Relaxed structures from a DFT study of an adlayer of (CH3)3CN on Si-terminated Mo3Si(110)

They can include metastable forms and reference structures, such as a clean host or a free molecule. Learned potentials proposed many of the starting structures, and made any amorphous part.

A slab (C4H9Mo48NSi24), relaxed in rev-vdW-DF2 with the first 32 atoms held:
86
Lattice="11.9807 0 0 -3.9936 11.2955 0 0 0 25" pbc="T T F"
Si 5.99 0 6
Si 9.984 1.412 6
Si 1.997 2.824 6
Si 5.99 4.236 6
Si -1.997 5.648 6
Si 1.997 7.06 6
Si 5.99 8.472 6
Si -1.997 9.884 6
Mo 0.499 0.706 6.865
Mo 3.494 0.706 6.865
Mo -0.499 3.53 6.865
Mo 8.486 3.53 6.865
Mo 4.493 6.354 6.865
Mo 7.488 6.354 6.865
Mo 0.499 9.178 6.865
Mo 3.494 9.178 6.865
Mo 7.987 0.706 7.729
Mo 5.99 2.118 7.729
Mo 3.994 3.53 7.729
Mo 1.997 4.942 7.729
Mo 0 6.354 7.729
Mo -1.997 7.766 7.729
Mo 7.987 9.178 7.729
Mo 5.99 10.589 7.729
Mo 1.498 2.118 8.594
Mo 10.483 2.118 8.594
Mo 6.489 4.942 8.594
Mo 9.485 4.942 8.594
Mo 2.496 7.766 8.594
Mo 5.491 7.766 8.594
Mo -1.498 10.589 8.594
Mo 1.498 10.589 8.594
Si 0.012 0.021 9.447
Si 3.992 1.401 9.439
Si 7.991 2.829 9.447
Si -0.009 4.216 9.445
Si 4.004 5.661 9.438
Si 7.984 7.056 9.43
Si 0 8.484 9.426
Si 3.988 9.874 9.435
Mo 9.42 0.633 10.316
Mo 6.549 0.784 10.316
Mo 5.437 3.444 10.347
Mo 2.566 3.593 10.316
Mo 1.433 6.263 10.313
Mo -1.44 6.439 10.316
Mo -2.558 9.102 10.324
Mo 6.551 9.267 10.319
Mo 7.983 4.955 11.143
Mo 1.98 9.155 11.128
Mo 2.002 0.725 11.184
Mo -0.004 2.123 11.174
Mo 9.97 3.527 11.175
Mo 6.001 6.403 11.152
Mo 3.99 7.779 11.159
Mo -0.008 10.602 11.153
Mo 0.452 4.88 12.108
Mo 3.513 5.039 12.076
Mo 8.435 7.711 12.107
Mo -0.463 7.835 12.101
Mo 4.432 10.535 12.103
Mo 7.53 10.676 12.109
Mo 4.534 2.045 12.199
Mo 7.488 2.222 12.153
Si 9.9 1.363 12.709
Si 2.069 2.899 12.7
Si 5.921 4.341 12.685
Si -1.964 5.715 12.686
Si 1.933 7.012 12.687
Si 6.032 8.571 12.694
Si -2.046 9.83 12.693
Si 2.038 11.242 12.654
N 6.07 2.867 13.661
C 6.126 2.867 15.155
H 8.257 3.333 15.153
H 7.202 4.769 15.235
H 7.234 0.994 15.303
H 4.674 4.49 15.344
H 5.459 0.802 15.389
H 3.958 2.86 15.405
C 7.323 3.729 15.582
C 6.305 1.444 15.685
C 4.827 3.461 15.712
H 7.416 3.742 16.678
H 6.352 1.46 16.784
H 4.863 3.491 16.811

A slab (C4H9Mo48NSi24), relaxed in rev-vdW-DF2 with the first 32 atoms held:
86
Lattice="11.9807 0 0 -3.9936 11.2955 0 0 0 25" pbc="T T F"
Si 5.99 0 6
Si 9.984 1.412 6
Si 1.997 2.824 6
Si 5.99 4.236 6
Si -1.997 5.648 6
Si 1.997 7.06 6
Si 5.99 8.472 6
Si -1.997 9.884 6
Mo 0.499 0.706 6.865
Mo 3.494 0.706 6.865
Mo -0.499 3.53 6.865
Mo 8.486 3.53 6.865
Mo 4.493 6.354 6.865
Mo 7.488 6.354 6.865
Mo 0.499 9.178 6.865
Mo 3.494 9.178 6.865
Mo 7.987 0.706 7.729
Mo 5.99 2.118 7.729
Mo 3.994 3.53 7.729
Mo 1.997 4.942 7.729
Mo 0 6.354 7.729
Mo -1.997 7.766 7.729
Mo 7.987 9.178 7.729
Mo 5.99 10.589 7.729
Mo 1.498 2.118 8.594
Mo 10.483 2.118 8.594
Mo 6.489 4.942 8.594
Mo 9.485 4.942 8.594
Mo 2.496 7.766 8.594
Mo 5.491 7.766 8.594
Mo -1.498 10.589 8.594
Mo 1.498 10.589 8.594
Si 0.003 0.004 9.43
Si 3.983 1.399 9.438
Si 7.996 2.843 9.445
Si -0.004 4.23 9.447
Si 3.995 5.659 9.439
Si 7.976 7.039 9.447
Si 0.005 8.482 9.435
Si 3.993 9.871 9.426
Mo 9.428 0.621 10.316
Mo 6.554 0.796 10.313
Mo 5.421 3.467 10.317
Mo 2.55 3.616 10.347
Mo 1.438 6.275 10.316
Mo -1.433 6.427 10.316
Mo -2.558 9.088 10.319
Mo 6.551 9.253 10.324
Mo 0.004 2.105 11.143
Mo 2.013 9.2 11.128
Mo 1.986 0.656 11.152
Mo 9.998 3.533 11.175
Mo 7.991 4.936 11.174
Mo 5.985 6.335 11.184
Mo 4.001 7.753 11.153
Mo 0.004 10.576 11.159
Mo 4.474 2.021 12.076
Mo 7.535 2.179 12.108
Mo 8.444 7.68 12.109
Mo -0.439 7.82 12.103
Mo 4.456 10.52 12.101
Mo 7.539 10.644 12.107
Mo 0.5 4.84 12.154
Mo 3.453 5.014 12.199
Si 6.054 0.047 12.687
Si 9.951 1.345 12.686
Si 2.066 2.718 12.686
Si 5.919 4.16 12.7
Si -1.913 5.697 12.709
Si 1.956 7.113 12.654
Si 6.04 8.525 12.693
Si -2.039 9.784 12.695
N 1.918 4.192 13.661
H 0.751 2.312 15.237
H -0.277 3.769 15.156
C 1.864 4.192 15.155
H 3.281 2.54 15.343
H 0.793 6.087 15.307
H 4.032 4.154 15.399
H 2.571 6.244 15.385
C 0.65 3.355 15.583
C 3.151 3.572 15.71
C 1.714 5.619 15.685
H 0.557 3.344 16.68
H 3.117 3.545 16.809
H 1.672 5.604 16.784

A slab (C4H9Mo48NSi24), relaxed in rev-vdW-DF2 with the first 32 atoms held:
86
Lattice="11.9807 0 0 -3.9936 11.2955 0 0 0 25" pbc="T T F"
Si 5.99 0 6
Si 9.984 1.412 6
Si 1.997 2.824 6
Si 5.99 4.236 6
Si -1.997 5.648 6
Si 1.997 7.06 6
Si 5.99 8.472 6
Si -1.997 9.884 6
Mo 0.499 0.706 6.865
Mo 3.494 0.706 6.865
Mo -0.499 3.53 6.865
Mo 8.486 3.53 6.865
Mo 4.493 6.354 6.865
Mo 7.488 6.354 6.865
Mo 0.499 9.178 6.865
Mo 3.494 9.178 6.865
Mo 7.987 0.706 7.729
Mo 5.99 2.118 7.729
Mo 3.994 3.53 7.729
Mo 1.997 4.942 7.729
Mo 0 6.354 7.729
Mo -1.997 7.766 7.729
Mo 7.987 9.178 7.729
Mo 5.99 10.589 7.729
Mo 1.498 2.118 8.594
Mo 10.483 2.118 8.594
Mo 6.489 4.942 8.594
Mo 9.485 4.942 8.594
Mo 2.496 7.766 8.594
Mo 5.491 7.766 8.594
Mo -1.498 10.589 8.594
Mo 1.498 10.589 8.594
Si 0.015 0.015 9.445
Si 3.978 1.394 9.447
Si 7.99 2.828 9.43
Si -0.004 4.23 9.447
Si 4.001 5.656 9.435
Si 7.978 7.045 9.437
Si 0.01 8.477 9.439
Si 3.982 9.879 9.426
Mo 9.423 0.624 10.316
Mo 6.54 0.789 10.324
Mo 5.428 3.442 10.319
Mo 2.544 3.615 10.316
Mo 1.443 6.272 10.316
Mo -1.434 6.433 10.347
Mo -2.532 9.09 10.317
Mo 6.553 9.269 10.313
Mo 9.971 3.529 11.143
Mo 4.009 7.788 11.129
Mo 1.991 0.708 11.174
Mo -0.001 2.133 11.176
Mo 7.944 4.915 11.152
Mo 5.977 6.353 11.159
Mo 1.982 9.181 11.153
Mo -0.016 10.578 11.183
Mo 4.426 2.049 12.109
Mo 7.522 2.184 12.107
Mo 3.526 5.016 12.103
Mo 8.401 7.716 12.075
Mo 4.439 10.532 12.101
Mo 7.53 10.655 12.108
Mo 0.404 4.911 12.155
Mo -0.418 7.752 12.198
Si 6.024 0.064 12.693
Si 9.932 1.358 12.686
Si 2.016 2.919 12.708
Si 5.911 4.162 12.695
Si 9.862 5.675 12.684
Si 2.061 7.038 12.653
Si 6.014 8.547 12.687
Si -2.044 9.791 12.701
N -0.683 6.033 13.661
H -0.191 3.856 15.167
H 10.042 4.21 15.227
C -0.665 5.985 15.156
H 1.499 5.763 15.317
H 9.232 6.616 15.347
H 0.93 7.456 15.382
H -1.574 7.956 15.392
C -0.949 4.538 15.585
C 0.701 6.423 15.687
C -1.751 6.916 15.708
H -0.933 4.452 16.681
H 0.701 6.383 16.787
H -1.759 6.88 16.807

A slab (C4H9Mo48NSi24), relaxed in rev-vdW-DF2 with the first 32 atoms held:
86
Lattice="11.9807 0 0 -3.9936 11.2955 0 0 0 25" pbc="T T F"
Si 5.99 0 6
Si 9.984 1.412 6
Si 1.997 2.824 6
Si 5.99 4.236 6
Si -1.997 5.648 6
Si 1.997 7.06 6
Si 5.99 8.472 6
Si -1.997 9.884 6
Mo 0.499 0.706 6.865
Mo 3.494 0.706 6.865
Mo -0.499 3.53 6.865
Mo 8.486 3.53 6.865
Mo 4.493 6.354 6.865
Mo 7.488 6.354 6.865
Mo 0.499 9.178 6.865
Mo 3.494 9.178 6.865
Mo 7.987 0.706 7.729
Mo 5.99 2.118 7.729
Mo 3.994 3.53 7.729
Mo 1.997 4.942 7.729
Mo 0 6.354 7.729
Mo -1.997 7.766 7.729
Mo 7.987 9.178 7.729
Mo 5.99 10.589 7.729
Mo 1.498 2.118 8.594
Mo 10.483 2.118 8.594
Mo 6.489 4.942 8.594
Mo 9.485 4.942 8.594
Mo 2.496 7.766 8.594
Mo 5.491 7.766 8.594
Mo -1.498 10.589 8.594
Mo 1.498 10.589 8.594
Si 0.003 0.004 9.43
Si 3.983 1.399 9.438
Si 7.996 2.843 9.445
Si -0.004 4.23 9.447
Si 3.995 5.659 9.439
Si 7.976 7.039 9.447
Si 0.005 8.482 9.435
Si 3.993 9.871 9.426
Mo 9.428 0.621 10.316
Mo 6.554 0.797 10.313
Mo 5.421 3.467 10.316
Mo 2.55 3.616 10.347
Mo 1.438 6.275 10.316
Mo -1.433 6.427 10.316
Mo -2.558 9.088 10.319
Mo 6.551 9.253 10.324
Mo 0.004 2.105 11.143
Mo 2.013 9.2 11.128
Mo 1.987 0.656 11.152
Mo 9.998 3.533 11.175
Mo 7.991 4.936 11.174
Mo 5.985 6.335 11.184
Mo 4.001 7.754 11.152
Mo 0.004 10.576 11.159
Mo 4.474 2.021 12.076
Mo 7.535 2.179 12.108
Mo 8.445 7.68 12.109
Mo -0.439 7.82 12.103
Mo 4.456 10.52 12.101
Mo 7.539 10.644 12.107
Mo 0.5 4.838 12.153
Mo 3.453 5.015 12.198
Si 6.054 0.048 12.687
Si 9.951 1.345 12.686
Si 2.066 2.719 12.686
Si 5.919 4.16 12.7
Si -1.913 5.697 12.709
Si 1.956 7.113 12.654
Si 6.04 8.525 12.693
Si -2.039 9.784 12.695
N 1.917 4.193 13.661
H 0.788 2.292 15.238
H -0.268 3.727 15.152
C 1.863 4.194 15.155
H 3.316 2.572 15.343
H 0.753 6.067 15.303
H 4.03 4.203 15.403
H 2.528 6.26 15.386
C 0.666 3.332 15.583
C 3.162 3.601 15.711
C 1.683 5.618 15.684
H 0.571 3.322 16.679
H 3.127 3.571 16.81
H 1.638 5.602 16.783

A slab (C4H9Mo48NSi24), relaxed in rev-vdW-DF2 with the first 32 atoms held:
86
Lattice="11.9807 0 0 -3.9936 11.2955 0 0 0 25" pbc="T T F"
Si 5.99 0 6
Si 9.984 1.412 6
Si 1.997 2.824 6
Si 5.99 4.236 6
Si -1.997 5.648 6
Si 1.997 7.06 6
Si 5.99 8.472 6
Si -1.997 9.884 6
Mo 0.499 0.706 6.865
Mo 3.494 0.706 6.865
Mo -0.499 3.53 6.865
Mo 8.486 3.53 6.865
Mo 4.493 6.354 6.865
Mo 7.488 6.354 6.865
Mo 0.499 9.178 6.865
Mo 3.494 9.178 6.865
Mo 7.987 0.706 7.729
Mo 5.99 2.118 7.729
Mo 3.994 3.53 7.729
Mo 1.997 4.942 7.729
Mo 0 6.354 7.729
Mo -1.997 7.766 7.729
Mo 7.987 9.178 7.729
Mo 5.99 10.589 7.729
Mo 1.498 2.118 8.594
Mo 10.483 2.118 8.594
Mo 6.489 4.942 8.594
Mo 9.485 4.942 8.594
Mo 2.496 7.766 8.594
Mo 5.491 7.766 8.594
Mo -1.498 10.589 8.594
Mo 1.498 10.589 8.594
Si 0.003 0.004 9.43
Si 3.983 1.399 9.437
Si 7.997 2.843 9.445
Si -0.004 4.23 9.448
Si 3.995 5.659 9.439
Si 7.976 7.039 9.446
Si 0.005 8.482 9.435
Si 3.993 9.871 9.426
Mo 9.428 0.621 10.316
Mo 6.554 0.797 10.313
Mo 5.421 3.467 10.317
Mo 2.55 3.616 10.347
Mo 1.439 6.275 10.316
Mo -1.433 6.427 10.316
Mo -2.558 9.088 10.319
Mo 6.551 9.253 10.324
Mo 0.003 2.105 11.144
Mo 2.013 9.2 11.129
Mo 1.987 0.656 11.152
Mo 9.999 3.534 11.176
Mo 7.992 4.937 11.174
Mo 5.985 6.335 11.183
Mo 4.001 7.753 11.153
Mo 0.004 10.576 11.158
Mo 4.474 2.021 12.075
Mo 7.535 2.179 12.108
Mo 8.444 7.68 12.109
Mo -0.439 7.82 12.103
Mo 4.456 10.52 12.101
Mo 7.539 10.644 12.107
Mo 0.503 4.842 12.157
Mo 3.455 5.013 12.198
Si 6.054 0.048 12.687
Si 9.95 1.345 12.686
Si 2.063 2.718 12.684
Si 5.919 4.16 12.701
Si -1.913 5.698 12.708
Si 1.955 7.113 12.653
Si 6.039 8.525 12.693
Si -2.039 9.784 12.695
N 1.925 4.19 13.662
H 0.585 2.429 15.227
H -0.295 3.98 15.176
C 1.876 4.191 15.157
H 3.123 2.406 15.347
H 0.992 6.179 15.321
H 4.032 3.939 15.386
H 2.778 6.165 15.38
C 0.591 3.471 15.588
C 3.1 3.449 15.706
C 1.869 5.625 15.688
H 0.509 3.456 16.685
H 3.072 3.432 16.806
H 1.834 5.613 16.788

A slab (C8H18Mo48N2Si24), relaxed in rev-vdW-DF2 with the first 32 atoms held:
100
Lattice="11.9807 0 0 -3.9936 11.2955 0 0 0 25" pbc="T T F"
Si 5.99 0 6
Si 9.984 1.412 6
Si 1.997 2.824 6
Si 5.99 4.236 6
Si -1.997 5.648 6
Si 1.997 7.06 6
Si 5.99 8.472 6
Si -1.997 9.884 6
Mo 0.499 0.706 6.865
Mo 3.494 0.706 6.865
Mo -0.499 3.53 6.865
Mo 8.486 3.53 6.865
Mo 4.493 6.354 6.865
Mo 7.488 6.354 6.865
Mo 0.499 9.178 6.865
Mo 3.494 9.178 6.865
Mo 7.987 0.706 7.729
Mo 5.99 2.118 7.729
Mo 3.994 3.53 7.729
Mo 1.997 4.942 7.729
Mo 0 6.354 7.729
Mo -1.997 7.766 7.729
Mo 7.987 9.178 7.729
Mo 5.99 10.589 7.729
Mo 1.498 2.118 8.594
Mo 10.483 2.118 8.594
Mo 6.489 4.942 8.594
Mo 9.485 4.942 8.594
Mo 2.496 7.766 8.594
Mo 5.491 7.766 8.594
Mo -1.498 10.589 8.594
Mo 1.498 10.589 8.594
Si 0.012 0.021 9.447
Si 3.997 1.409 9.433
Si 7.982 2.829 9.436
Si -0.004 4.221 9.441
Si 4.006 5.668 9.447
Si 7.991 7.057 9.433
Si -0.005 8.476 9.436
Si 3.989 9.869 9.441
Mo 9.414 0.628 10.312
Mo 6.546 0.784 10.315
Mo 2.568 3.597 10.317
Mo 1.427 6.276 10.312
Mo -1.441 6.432 10.315
Mo 6.561 9.245 10.317
Mo 5.436 3.451 10.351
Mo -2.552 9.099 10.351
Mo 9.954 3.505 11.14
Mo 7.976 4.968 11.133
Mo 1.967 9.152 11.139
Mo -0.01 10.616 11.133
Mo 2.012 0.775 11.176
Mo -0.009 2.138 11.169
Mo 6.006 6.423 11.177
Mo 3.985 7.786 11.169
Mo 7.484 2.23 12.147
Mo 0.436 4.891 12.106
Mo 3.506 5.06 12.082
Mo -0.503 7.877 12.148
Mo 4.43 10.539 12.106
Mo 7.5 10.708 12.082
Mo 4.532 2.057 12.199
Mo 8.525 7.706 12.2
Si 9.883 1.379 12.708
Si 2.064 2.936 12.706
Si 5.912 4.351 12.686
Si -1.968 5.6 12.653
Si 1.896 7.027 12.708
Si 6.057 8.584 12.707
Si -2.074 10 12.685
Si 2.025 11.247 12.653
N 6.076 2.88 13.663
N -1.912 8.53 13.663
H 8.249 3.455 15.13
H 0.284 9.021 15.13
C 6.143 2.883 15.156
H 7.122 4.836 15.234
C -1.843 8.537 15.156
H -0.784 10.448 15.221
H 7.338 1.062 15.294
H -0.723 6.671 15.303
H 5.576 0.79 15.401
H 3.983 2.768 15.427
H 4.613 4.432 15.351
H 9.486 6.47 15.404
H 7.972 8.518 15.42
H -3.304 10.151 15.35
C 7.303 3.802 15.574
C -0.648 9.41 15.57
C 6.394 1.47 15.687
C 4.823 3.415 15.723
C -1.65 7.117 15.691
C -3.141 9.125 15.721
H 7.41 3.813 16.669
H -0.543 9.426 16.665
H 6.452 1.492 16.786
H 4.868 3.452 16.822
H -1.594 7.139 16.79
H -3.098 9.159 16.82

A slab (C8H18Mo48N2Si24), relaxed in rev-vdW-DF2 with the first 32 atoms held:
100
Lattice="11.9807 0 0 -3.9936 11.2955 0 0 0 25" pbc="T T F"
Si 5.99 0 6
Si 9.984 1.412 6
Si 1.997 2.824 6
Si 5.99 4.236 6
Si -1.997 5.648 6
Si 1.997 7.06 6
Si 5.99 8.472 6
Si -1.997 9.884 6
Mo 0.499 0.706 6.865
Mo 3.494 0.706 6.865
Mo -0.499 3.53 6.865
Mo 8.486 3.53 6.865
Mo 4.493 6.354 6.865
Mo 7.488 6.354 6.865
Mo 0.499 9.178 6.865
Mo 3.494 9.178 6.865
Mo 7.987 0.706 7.729
Mo 5.99 2.118 7.729
Mo 3.994 3.53 7.729
Mo 1.997 4.942 7.729
Mo 0 6.354 7.729
Mo -1.997 7.766 7.729
Mo 7.987 9.178 7.729
Mo 5.99 10.589 7.729
Mo 1.498 2.118 8.594
Mo 10.483 2.118 8.594
Mo 6.489 4.942 8.594
Mo 9.485 4.942 8.594
Mo 2.496 7.766 8.594
Mo 5.491 7.766 8.594
Mo -1.498 10.589 8.594
Mo 1.498 10.589 8.594
Si 0.012 0.02 9.447
Si 3.997 1.409 9.433
Si 7.982 2.829 9.436
Si -0.004 4.221 9.441
Si 4.006 5.668 9.447
Si 7.991 7.056 9.433
Si -0.006 8.476 9.436
Si 3.989 9.869 9.441
Mo 9.414 0.628 10.312
Mo 6.546 0.784 10.315
Mo 2.568 3.597 10.317
Mo 1.427 6.275 10.312
Mo -1.442 6.432 10.315
Mo 6.561 9.245 10.317
Mo 5.436 3.451 10.351
Mo -2.551 9.099 10.351
Mo 9.954 3.504 11.139
Mo 7.977 4.968 11.133
Mo 1.966 9.152 11.139
Mo -0.01 10.615 11.133
Mo 2.012 0.775 11.177
Mo -0.009 2.138 11.169
Mo 6.005 6.423 11.177
Mo 3.984 7.786 11.169
Mo 7.482 2.227 12.149
Mo 0.436 4.891 12.106
Mo 3.507 5.06 12.082
Mo -0.505 7.874 12.149
Mo 4.43 10.539 12.106
Mo 7.5 10.708 12.082
Mo 4.531 2.058 12.199
Mo 8.525 7.705 12.199
Si 9.883 1.378 12.708
Si 2.064 2.936 12.707
Si 5.915 4.351 12.685
Si -1.968 5.599 12.652
Si 1.896 7.026 12.708
Si 6.057 8.583 12.707
Si -2.072 9.999 12.685
Si 2.026 11.247 12.652
N 6.072 2.881 13.663
N -1.916 8.529 13.663
H 8.28 3.285 15.139
H 0.295 8.926 15.138
C 6.136 2.884 15.155
H 7.267 4.752 15.222
C -1.851 8.532 15.155
H -0.713 10.396 15.221
H 7.186 0.977 15.306
H -0.808 6.621 15.306
H 5.408 0.841 15.397
H 3.97 2.948 15.413
H 4.738 4.553 15.351
H 9.394 6.492 15.398
H 7.964 8.603 15.414
H -3.243 10.206 15.351
C 7.362 3.711 15.574
C -0.622 9.354 15.573
C 6.273 1.457 15.69
C 4.859 3.52 15.719
C -1.719 7.105 15.691
C -3.125 9.172 15.719
H 7.463 3.724 16.669
H -0.521 9.368 16.669
H 6.324 1.475 16.789
H 4.901 3.547 16.818
H -1.667 7.123 16.79
H -3.083 9.2 16.818

A slab (C8H18Mo48N2Si24), relaxed in rev-vdW-DF2 with the first 32 atoms held:
100
Lattice="11.9807 0 0 -3.9936 11.2955 0 0 0 25" pbc="T T F"
Si 5.99 0 6
Si 9.984 1.412 6
Si 1.997 2.824 6
Si 5.99 4.236 6
Si -1.997 5.648 6
Si 1.997 7.06 6
Si 5.99 8.472 6
Si -1.997 9.884 6
Mo 0.499 0.706 6.865
Mo 3.494 0.706 6.865
Mo -0.499 3.53 6.865
Mo 8.486 3.53 6.865
Mo 4.493 6.354 6.865
Mo 7.488 6.354 6.865
Mo 0.499 9.178 6.865
Mo 3.494 9.178 6.865
Mo 7.987 0.706 7.729
Mo 5.99 2.118 7.729
Mo 3.994 3.53 7.729
Mo 1.997 4.942 7.729
Mo 0 6.354 7.729
Mo -1.997 7.766 7.729
Mo 7.987 9.178 7.729
Mo 5.99 10.589 7.729
Mo 1.498 2.118 8.594
Mo 10.483 2.118 8.594
Mo 6.489 4.942 8.594
Mo 9.485 4.942 8.594
Mo 2.496 7.766 8.594
Mo 5.491 7.766 8.594
Mo -1.498 10.589 8.594
Mo 1.498 10.589 8.594
Si 0.013 0.019 9.444
Si 3.994 1.415 9.444
Si 7.979 2.836 9.428
Si -0.006 4.219 9.441
Si 3.999 5.665 9.442
Si 7.995 7.048 9.429
Si 0 8.47 9.443
Si 3.982 9.865 9.443
Mo 9.41 0.636 10.311
Mo 6.537 0.791 10.344
Mo 5.429 3.462 10.321
Mo 2.562 3.608 10.316
Mo 1.431 6.277 10.317
Mo -1.436 6.422 10.319
Mo -2.543 9.092 10.345
Mo 6.565 9.247 10.311
Mo 9.966 3.488 11.146
Mo 7.987 4.941 11.144
Mo 6.01 6.396 11.147
Mo 0.001 10.591 11.136
Mo 2.025 0.761 11.175
Mo 0.002 2.126 11.166
Mo 3.992 7.759 11.167
Mo 1.971 9.125 11.174
Mo 0.445 4.865 12.107
Mo 3.547 5.02 12.106
Mo 4.47 10.494 12.076
Mo 7.512 10.684 12.075
Mo 4.502 2.046 12.167
Mo 7.451 2.19 12.177
Mo 8.528 7.693 12.185
Mo -0.504 7.841 12.162
Si 9.898 1.35 12.698
Si 2.075 2.911 12.713
Si 5.942 4.305 12.654
Si -1.951 5.582 12.652
Si 1.918 6.975 12.715
Si 6.079 8.533 12.698
Si -2.046 9.977 12.685
Si 2.048 11.203 12.686
N 5.946 1.384 13.662
N -1.938 8.502 13.665
C 6.001 1.462 15.157
H 7.759 2.758 15.175
C -1.942 8.458 15.159
H 7.767 0.188 15.287
H 3.997 0.617 15.339
H 6.205 3.637 15.277
H -1.636 6.302 15.318
H 8.627 6.799 15.286
H 0.191 8.031 15.296
H 8.033 9.307 15.307
H -0.204 9.767 15.263
H 4.044 2.396 15.351
H -2.638 10.517 15.402
H 2.227 10.6 15.439
C 6.741 2.731 15.598
C -0.526 8.788 15.65
C 6.748 0.237 15.701
C 4.565 1.49 15.696
C -2.35 7.068 15.654
C -2.936 9.496 15.698
H 6.821 2.755 16.696
H -0.494 8.821 16.75
H 6.822 0.288 16.799
H 4.565 1.479 16.797
H -2.37 7.056 16.755
H -2.972 9.457 16.797

A slab (C8H18Mo48N2Si24), relaxed in rev-vdW-DF2 with the first 32 atoms held:
100
Lattice="11.9807 0 0 -3.9936 11.2955 0 0 0 25" pbc="T T F"
Si 5.99 0 6
Si 9.984 1.412 6
Si 1.997 2.824 6
Si 5.99 4.236 6
Si -1.997 5.648 6
Si 1.997 7.06 6
Si 5.99 8.472 6
Si -1.997 9.884 6
Mo 0.499 0.706 6.865
Mo 3.494 0.706 6.865
Mo -0.499 3.53 6.865
Mo 8.486 3.53 6.865
Mo 4.493 6.354 6.865
Mo 7.488 6.354 6.865
Mo 0.499 9.178 6.865
Mo 3.494 9.178 6.865
Mo 7.987 0.706 7.729
Mo 5.99 2.118 7.729
Mo 3.994 3.53 7.729
Mo 1.997 4.942 7.729
Mo 0 6.354 7.729
Mo -1.997 7.766 7.729
Mo 7.987 9.178 7.729
Mo 5.99 10.589 7.729
Mo 1.498 2.118 8.594
Mo 10.483 2.118 8.594
Mo 6.489 4.942 8.594
Mo 9.485 4.942 8.594
Mo 2.496 7.766 8.594
Mo 5.491 7.766 8.594
Mo -1.498 10.589 8.594
Mo 1.498 10.589 8.594
Si 0.012 0.021 9.447
Si 3.997 1.409 9.433
Si 7.982 2.829 9.436
Si -0.004 4.221 9.441
Si 4.006 5.668 9.447
Si 7.991 7.056 9.433
Si -0.005 8.476 9.436
Si 3.989 9.869 9.441
Mo 9.414 0.628 10.312
Mo 6.545 0.784 10.315
Mo 2.567 3.597 10.317
Mo 1.427 6.276 10.312
Mo -1.442 6.432 10.315
Mo 6.561 9.245 10.317
Mo 5.436 3.451 10.351
Mo -2.551 9.099 10.351
Mo 9.953 3.504 11.139
Mo 7.977 4.968 11.133
Mo 1.966 9.152 11.14
Mo -0.011 10.616 11.134
Mo 2.012 0.775 11.177
Mo -0.009 2.138 11.169
Mo 6.005 6.423 11.177
Mo 3.984 7.786 11.169
Mo 7.483 2.227 12.149
Mo 0.436 4.891 12.106
Mo 3.507 5.06 12.082
Mo -0.505 7.874 12.15
Mo 4.43 10.539 12.106
Mo 7.5 10.708 12.082
Mo 4.531 2.058 12.199
Mo 8.524 7.706 12.198
Si 9.883 1.378 12.708
Si 2.063 2.936 12.707
Si 5.915 4.352 12.685
Si -1.968 5.599 12.653
Si 1.895 7.026 12.708
Si 6.057 8.584 12.706
Si -2.072 9.999 12.685
Si 2.026 11.247 12.653
N 6.073 2.882 13.663
N -1.918 8.529 13.663
H 8.283 3.281 15.14
H 0.287 8.933 15.146
C 6.137 2.886 15.156
H 7.273 4.751 15.22
C -1.858 8.533 15.156
H -0.726 10.4 15.225
H 7.181 0.976 15.307
H -0.812 6.624 15.31
H -3.255 10.203 15.348
H 5.402 0.846 15.399
H 3.971 2.957 15.412
H 4.745 4.56 15.351
H 9.391 6.492 15.396
H 7.956 8.598 15.408
C 7.365 3.71 15.574
C -0.633 9.359 15.578
C 6.27 1.459 15.691
C 4.862 3.526 15.718
C -1.724 7.106 15.691
C -3.136 9.17 15.716
H 7.465 3.726 16.669
H -0.536 9.373 16.673
H 6.322 1.479 16.791
H 4.903 3.553 16.818
H -1.676 7.125 16.791
H -3.097 9.198 16.815
